Crystal record: CaAg2SiSe3S (P1)

This crystal was built from CaAg2SiSe4 (I222; itself a constructed crystal) by replacing 25% of the Se by S in an ordered pattern.

Our DFT code relaxed the cell in HSE06, with our DFT code's soft PAW datasets, plane waves to 420 eV, Gaussian smearing of 0.02 eV, and energies, forces and stresses corrected to twice the k-points along each axis by r2SCAN's change. A copy was also relaxed with r2SCAN (our DFT code) and the machine-learned potential MACE-MPA-0.

Computing times, on virtual CPUs of a shared AMD EPYC server
Method | k-points | One run
HSE06 (our DFT code) | 3×3×3 | 1.8 min on 1 CPU
r2SCAN (our DFT code) | 5×5×5 | 2.3 min on 1 CPU
TM (VASP) | 5×5×5 | not given
MACE-MPA-0 | n/a | under 1 s on 1 CPU
One run is the wall time to compute the 8-atom cell from scratch, at fixed geometry with those k-points, plus any analysis of its bands, orbitals and charges, which differs between methods. Semilocal runs correct the energies, forces and stresses of HSE06 (our DFT code) for a coarse k-mesh, and a single run's time leaves them out.

The formation energy's elemental references include the S8 molecule. The HSE06 k-mesh is coarse, which can put its gap about 0.05 eV off.

The crystal is triclinic (P1). Its primitive cell in POSCAR format:
CaAg2SiSe3S
1.0
-3.536 3.7572 4.0311
3.5154 -3.6237 3.8717
3.3821 3.4761 -3.8913
Si Ca S Se Ag
1 1 1 3 2
Direct
0.5057 0.4927 0.9984
0.9712 0.4831 0.5159
0.5335 0.5238 0.3624
0.1548 0.1353 0.6264
0.4828 0.8449 0.9959
0.8492 0.4748 0.9911
0.328 0.0645 0.3062
0.6749 0.981 0.7036

Method | Band gap (eV) | Formation energy (eV/atom) | Volume per atom (Å³) | Bulk modulus (GPa)
HSE06 | 1.52 | −0.834 | 24.62 | n/a
r2SCAN | 0.65 | −0.847 | 23.78 | n/a
MACE-MPA-0 | n/a | −0.725 | 25.08 | 18

In HSE06 the gap is indirect. Local-orbital LDA in the program CP2K disagrees on the band gap, giving 0.00 eV. PBEsol in our DFT code disagrees on the band gap, giving 0.03 eV.

At 0 K, HSE06 finds no imaginary vibration at the zone centre, though MACE-MPA-0 finds a vibration that is very soft or unstable.